Relaxed structures: P4/mmm PdHg(111) on I-4 Cu2ZnGeTe4(001)

4 cells of PdHg(111) on 2 of Cu2ZnGeTe4(001), with [1-10] along [110]; the film is strained by −1.1% and −2.7% in the plane and +2.4% along its normal. The learned potential PET-MAD placed the film on the substrate, for up to three pairs of terminations. DFT then relaxed up to 6 Å on each side of the interface, with the rest of the substrate held and the rest of the film rigid, and the same atoms of each slab alone.

The interface (16 Cu, 8 Ge, 28 Hg, 28 Pd, 32 Te and 8 Zn atoms), relaxed in r2SCAN+rVV10:
120
Lattice="5.9938 5.9938 0 -5.9938 5.9938 0 0 0 50.4" pbc="T T F"
Ge 1.368 9.97 7.329
Te 1.425 7.291 7.439
Te -1.348 10.322 7.638
Te 1.09 2.091 7.653
Te -1.075 3.926 7.664
Cu 3.636 6.529 8.45
Zn 0.06 0.183 9.141
Cu 2.967 3.017 9.148
Cu 2.914 8.94 9.072
Zn -0.08 5.886 9.159
Te -1.522 7.536 10.608
Te 1.458 10.464 10.616
Te -1.576 1.617 10.737
Te 1.525 4.445 10.703
Cu 0 2.997 12.179
Ge -2.997 5.994 12.179
Ge 2.997 5.994 12.179
Cu 0 8.991 12.179
Te 1.432 1.493 13.687
Te -1.432 4.501 13.687
Te 1.432 7.486 13.687
Te -1.432 10.495 13.687
Cu 0 0 15.162
Zn -2.997 2.997 15.162
Zn 2.997 2.997 15.162
Cu 0 5.994 15.162
Te -4.501 4.562 16.637
Te 1.493 4.562 16.637
Te -1.493 7.426 16.637
Te 4.501 7.426 16.637
Ge 0 2.997 18.144
Cu -2.997 5.994 18.144
Cu 2.997 5.994 18.144
Ge 0 8.991 18.144
Te -1.565 4.489 19.652
Te 4.429 4.489 19.652
Te -4.429 7.498 19.652
Te 1.565 7.498 19.652
Zn 0 0 21.127
Cu -2.997 2.997 21.127
Cu 2.997 2.997 21.127
Zn 0 5.994 21.127
Te -1.504 1.565 22.602
Te 1.504 4.429 22.602
Te -1.504 7.559 22.602
Te 1.504 10.423 22.602
Cu 0 2.997 24.109
Ge -2.997 5.994 24.109
Ge 2.997 5.994 24.109
Cu 0 8.991 24.109
Te 1.542 1.581 25.644
Te -1.455 4.483 25.636
Te 1.381 7.504 25.638
Te -1.371 10.498 25.575
Cu -0.024 0.139 26.961
Zn -3.044 3.044 27.137
Cu -0.039 5.974 27.11
Zn -2.71 8.912 27.184
Te 1.492 4.386 28.392
Te 4.139 7.098 28.458
Te 1.281 10.601 28.625
Te -1.257 7.471 28.805
Cu -3.053 3.124 29.764
Ge 1.017 2.189 29.974
Pd -3.312 6.339 30.18
Pd 0.224 8.957 30.53
Pd -1.181 1.736 30.901
Pd 1.528 4.441 31.005
Hg -1.249 4.568 31.124
Hg 2.053 7.093 31.371
Hg -2.37 8.732 31.528
Hg 0.366 11.554 31.574
Pd -3.602 3.744 32.39
Pd -0.504 6.811 32.505
Pd 0.991 2.188 32.621
Pd 3.835 5.307 32.649
Hg -3.151 6.346 33.364
Hg -1.712 1.979 33.518
Hg -0.222 9.408 33.467
Hg 1.205 4.89 33.577
Pd -1.373 4.543 34.44
Pd -5.816 6.034 34.444
Pd 1.681 7.529 34.386
Pd -2.844 8.989 34.437
Hg -3.967 4.149 35.324
Hg -0.956 7.15 35.343
Hg 0.532 2.647 35.391
Hg 3.535 5.647 35.394
Pd -2.095 2.281 36.333
Pd 0.902 5.278 36.333
Pd -3.593 6.776 36.333
Pd -0.596 9.773 36.333
Hg -0.233 0.42 37.288
Hg 2.764 3.417 37.288
Hg -1.732 4.915 37.288
Hg 1.265 7.912 37.288
Pd 0.156 3.027 38.22
Pd -4.339 4.525 38.22
Pd 3.153 6.024 38.22
Pd -1.343 7.522 38.22
Hg -2.448 2.635 39.16
Hg 0.549 5.632 39.16
Hg -3.947 7.13 39.16
Hg -0.95 10.127 39.16
Pd -0.574 0.759 40.112
Pd 2.423 3.756 40.112
Pd -2.072 5.255 40.112
Pd 0.925 8.251 40.112
Hg -0.174 3.356 41.135
Hg -4.669 4.855 41.135
Hg 2.823 6.353 41.135
Hg -1.672 7.851 41.135
Pd -2.78 2.966 41.949
Pd 0.217 5.963 41.949
Pd -4.278 7.462 41.949
Pd -1.281 10.458 41.949
Hg -0.814 0.997 43.065
Hg 2.183 3.994 43.065
Hg -2.312 5.493 43.065
Hg 0.684 8.489 43.065

The strained slab of P4/mmm PdHg(111) alone (28 Hg and 28 Pd atoms), relaxed in r2SCAN+rVV10:
56
Lattice="5.9938 5.9938 0 -5.9938 5.9938 0 0 0 25.6" pbc="T T F"
Pd -1.327 1.516 6.72
Pd 1.669 4.515 6.721
Pd -2.825 6.013 6.721
Pd 0.171 9.009 6.721
Hg -0.966 4.152 7.134
Hg -5.46 5.65 7.136
Hg 2.032 7.15 7.135
Hg -2.464 8.648 7.134
Pd 0.954 2.233 8.321
Pd -3.542 3.732 8.321
Pd 3.951 5.23 8.321
Pd -0.544 6.728 8.32
Hg -1.7 1.89 9.32
Hg 1.297 4.887 9.321
Hg -3.198 6.386 9.32
Hg -0.202 9.382 9.32
Pd -1.302 4.49 10.248
Pd -5.798 5.988 10.247
Pd 1.695 7.487 10.248
Pd -2.801 8.985 10.248
Hg 0.594 2.593 11.161
Hg -3.901 4.092 11.161
Hg 3.591 5.59 11.161
Hg -0.904 7.089 11.161
Pd -2.019 2.21 12.145
Pd 0.978 5.207 12.145
Pd -3.517 6.705 12.145
Pd -0.52 9.702 12.145
Hg -0.157 0.348 13.1
Hg 2.84 3.345 13.1
Hg -1.656 4.844 13.1
Hg 1.341 7.841 13.1
Pd 0.232 2.955 14.031
Pd -4.263 4.454 14.031
Pd 3.229 5.952 14.031
Pd -1.267 7.451 14.031
Hg -2.372 2.564 14.971
Hg 0.625 5.561 14.971
Hg -3.871 7.059 14.971
Hg -0.874 10.056 14.971
Pd -0.498 0.688 15.924
Pd 2.499 3.685 15.924
Pd -1.996 5.183 15.924
Pd 1.001 8.18 15.924
Hg -0.098 3.285 16.947
Hg -4.593 4.783 16.947
Hg 2.899 6.282 16.947
Hg -1.596 7.78 16.947
Pd -2.704 2.895 17.76
Pd 0.293 5.892 17.76
Pd -4.202 7.39 17.76
Pd -1.205 10.387 17.76
Hg -0.738 0.926 18.877
Hg 2.259 3.923 18.877
Hg -2.237 5.421 18.877
Hg 0.76 8.418 18.877

The interface (16 Cu, 8 Ge, 28 Hg, 28 Pd, 32 Te and 8 Zn atoms), relaxed in r2SCAN+rVV10:
120
Lattice="5.9938 5.9938 0 -5.9938 5.9938 0 0 0 50.4" pbc="T T F"
Ge 1.368 9.97 7.416
Te 1.425 7.291 7.527
Te 1.09 2.091 7.741
Te -1.348 10.322 7.726
Te -1.075 3.926 7.752
Cu 3.636 6.529 8.538
Zn 0.06 0.183 9.229
Cu 2.967 3.017 9.236
Zn -0.08 5.886 9.247
Cu 2.914 8.94 9.16
Te -1.522 7.536 10.696
Te 1.458 10.464 10.704
Te -1.576 1.617 10.825
Te 1.525 4.445 10.79
Cu 0 2.997 12.267
Ge -2.997 5.994 12.267
Ge 2.997 5.994 12.267
Cu 0 8.991 12.267
Te 1.432 1.493 13.774
Te -1.432 4.501 13.774
Te 1.432 7.486 13.774
Te -1.432 10.495 13.774
Cu 0 0 15.249
Zn -2.997 2.997 15.249
Zn 2.997 2.997 15.249
Cu 0 5.994 15.249
Te -4.501 4.562 16.724
Te 1.493 4.562 16.724
Te -1.493 7.426 16.724
Te 4.501 7.426 16.724
Ge 0 2.997 18.232
Cu -2.997 5.994 18.232
Cu 2.997 5.994 18.232
Ge 0 8.991 18.232
Te -1.565 4.489 19.739
Te 4.429 4.489 19.739
Te -4.429 7.498 19.739
Te 1.565 7.498 19.739
Zn 0 0 21.214
Cu -2.997 2.997 21.214
Cu 2.997 2.997 21.214
Zn 0 5.994 21.214
Te -1.504 1.565 22.689
Te 1.504 4.429 22.689
Te -1.504 7.559 22.689
Te 1.504 10.423 22.689
Cu 0 2.997 24.197
Ge -2.997 5.994 24.197
Ge 2.997 5.994 24.197
Cu 0 8.991 24.197
Te 1.432 1.482 25.722
Te -1.425 4.515 25.706
Te 1.403 7.544 25.701
Te -1.395 10.466 25.689
Zn -3.087 3.152 27.169
Cu -0.115 6.115 27.155
Zn -2.956 8.961 27.171
Cu 0.027 11.946 27.195
Te 1.548 4.701 28.494
Te 4.326 7.363 28.5
Te -1.456 7.538 28.855
Te 1.318 10.383 28.86
Ge 0.133 2.848 29.716
Cu -3.342 6.252 30.043
Hg -1.545 4.559 30.838
Hg 1.428 7.625 30.784
Hg 2.935 3.335 30.946
Hg 5.769 6.144 31.037
Pd -4.181 4.255 31.735
Pd -1.223 7.237 31.668
Pd 0.425 2.671 32.109
Pd 3.259 5.801 32.064
Hg -2.302 2.392 32.804
Hg 0.655 5.385 32.776
Hg -3.726 6.805 32.817
Hg -0.806 9.84 32.767
Pd 1.086 7.97 33.691
Pd 2.587 3.473 33.841
Pd -1.893 4.956 33.788
Pd -0.41 0.471 33.868
Hg -4.531 4.562 34.678
Hg -1.502 7.594 34.671
Hg -0.034 3.101 34.801
Hg 2.949 6.096 34.795
Pd -2.663 2.717 35.703
Pd 0.338 5.723 35.7
Pd -4.119 7.18 35.698
Pd -1.131 10.181 35.725
Hg -0.761 0.823 36.644
Hg 2.236 3.82 36.644
Hg -2.259 5.318 36.644
Hg 0.737 8.315 36.644
Pd -0.398 3.457 37.599
Pd -4.894 4.955 37.599
Pd 2.599 6.454 37.599
Pd -1.897 7.952 37.599
Hg 1.491 1.568 38.556
Hg -3.004 3.067 38.556
Hg 4.488 4.565 38.556
Hg -0.008 6.064 38.556
Pd -1.11 1.172 39.48
Pd 1.887 4.169 39.48
Pd -2.608 5.667 39.48
Pd 0.389 8.664 39.48
Hg -0.707 3.767 40.4
Hg -5.203 5.265 40.4
Hg 2.289 6.764 40.4
Hg -2.206 8.262 40.4
Pd 1.15 1.909 41.418
Pd -3.345 3.407 41.418
Pd 4.147 4.905 41.418
Pd -0.348 6.404 41.418
Hg -1.412 1.472 42.571
Hg 1.585 4.469 42.571
Hg -2.91 5.968 42.571
Hg 0.087 8.964 42.571
Pd -1.046 4.104 43.018
Pd -5.541 5.603 43.018
Pd 1.951 7.101 43.018
Pd -2.544 8.6 43.018

The strained slab of P4/mmm PdHg(111) alone (28 Hg and 28 Pd atoms), relaxed in r2SCAN+rVV10:
56
Lattice="5.9938 5.9938 0 -5.9938 5.9938 0 0 0 25.6" pbc="T T F"
Hg -0.11 0.17 6.714
Hg 2.887 3.167 6.714
Hg -1.607 4.664 6.714
Hg 1.388 7.663 6.714
Pd 0.343 2.715 7.839
Pd -4.152 4.212 7.839
Pd 3.34 5.71 7.839
Pd -1.156 7.209 7.839
Hg -2.27 2.329 8.625
Hg 0.727 5.327 8.625
Hg -3.768 6.825 8.625
Hg -0.771 9.822 8.625
Pd -0.38 0.44 9.648
Pd 2.617 3.437 9.647
Pd -1.878 4.935 9.647
Pd 1.118 7.933 9.648
Hg -0.006 3.063 10.61
Hg -4.501 4.561 10.61
Hg 2.991 6.059 10.61
Hg -1.505 7.558 10.61
Pd -2.622 2.681 11.55
Pd 0.375 5.678 11.549
Pd -4.12 7.177 11.549
Pd -1.123 10.174 11.549
Hg -0.735 0.794 12.5
Hg 2.262 3.791 12.5
Hg -2.233 5.29 12.5
Hg 0.764 8.286 12.5
Pd -0.372 3.428 13.456
Pd -4.867 4.927 13.456
Pd 2.625 6.425 13.456
Pd -1.871 7.924 13.456
Hg 1.517 1.54 14.413
Hg -2.978 3.038 14.413
Hg 4.514 4.537 14.413
Hg 0.019 6.035 14.413
Pd -1.084 1.143 15.336
Pd 1.913 4.14 15.336
Pd -2.582 5.639 15.336
Pd 0.415 8.636 15.336
Hg -0.681 3.739 16.256
Hg -5.177 5.237 16.256
Hg 2.316 6.735 16.256
Hg -2.18 8.234 16.256
Pd 1.176 1.88 17.275
Pd -3.319 3.378 17.275
Pd 4.173 4.877 17.275
Pd -0.322 6.375 17.275
Hg -1.386 1.444 18.427
Hg 1.611 4.441 18.427
Hg -2.884 5.939 18.427
Hg 0.113 8.936 18.427
Pd -1.02 4.076 18.874
Pd -5.515 5.574 18.874
Pd 1.977 7.073 18.874
Pd -2.518 8.571 18.874
